Relaxed surfaces of HfNb2C2 (R-3m)

Miller indices refer to the conventional cell with roughly a = 3.2 Å, c = 22.6 Å. A slab's termination, or an adsorbate's site, needn't be the most stable one. Unless it was free, the lattice is the bulk crystal's, which may come from another functional.

A (0001) slab with O added as an adsorbate (C16Hf8Nb16O), relaxed in RPBE with the first 20 atoms held:
41
Lattice="6.429 0 0 -3.2145 5.5677 0 0 0 27.8495" pbc="T T F"
Nb 0 0 6.314
Nb 3.215 0 6.314
Nb -1.607 2.784 6.314
Nb 1.607 2.784 6.314
C 1.607 0.928 7.407
C 4.822 0.928 7.407
C 0 3.712 7.407
C 3.215 3.712 7.407
Hf 0 1.856 8.849
Hf 3.215 1.856 8.849
Hf -1.607 4.64 8.849
Hf 1.607 4.64 8.849
C 0 0 10.258
C 3.215 0 10.258
C -1.607 2.784 10.258
C 1.607 2.784 10.258
Nb 1.607 0.928 11.419
Nb 4.822 0.928 11.419
Nb 0 3.712 11.419
Nb 3.215 3.712 11.419
Nb 0 1.856 13.916
Nb 3.215 1.863 13.929
Nb -1.614 4.636 13.929
Nb 1.614 4.636 13.929
C 0 0.001 15.096
C 3.215 0 15.079
C -1.606 2.783 15.096
C 1.606 2.783 15.096
Hf 1.611 0.926 16.5
Hf 4.818 0.926 16.5
Hf 0 3.716 16.5
Hf 3.215 3.712 16.546
C 0 1.856 17.784
C 3.215 1.849 17.979
C -1.601 4.643 17.979
C 1.601 4.643 17.979
Nb 3.215 0 19.015
Nb 0 0.092 19.094
Nb -1.528 2.738 19.094
Nb 1.528 2.738 19.094
O 0 1.856 20.291

A (0001) slab with O added as an adsorbate (C16Hf8Nb16O), relaxed in RPBE with the first 20 atoms held:
41
Lattice="6.429 0 0 -3.2145 5.5677 0 0 0 27.8495" pbc="T T F"
Nb 0 0 6.314
Nb 3.215 0 6.314
Nb -1.607 2.784 6.314
Nb 1.607 2.784 6.314
C 1.607 0.928 7.407
C 4.822 0.928 7.407
C 0 3.712 7.407
C 3.215 3.712 7.407
Hf 0 1.856 8.849
Hf 3.215 1.856 8.849
Hf -1.607 4.64 8.849
Hf 1.607 4.64 8.849
C 0 0 10.258
C 3.215 0 10.258
C -1.607 2.784 10.258
C 1.607 2.784 10.258
Nb 1.607 0.928 11.419
Nb 4.822 0.928 11.419
Nb 0 3.712 11.419
Nb 3.215 3.712 11.419
Nb 0 1.858 13.924
Nb 3.215 1.856 13.928
Nb -1.605 4.639 13.924
Nb 1.605 4.639 13.924
C 0 0 15.075
C -1.606 2.785 15.093
C 1.606 2.785 15.093
C 0 5.566 15.093
Hf 1.618 0.934 16.511
Hf 4.811 0.934 16.511
Hf 0 3.712 16.507
Hf 3.215 3.7 16.511
C 0 1.85 17.913
C 3.215 1.856 17.924
C -1.612 4.643 17.913
C 1.612 4.643 17.913
Nb 0 0 18.993
Nb -1.559 2.812 19.098
Nb 1.559 2.812 19.098
Nb 0 5.512 19.098
O 0 3.712 20.236
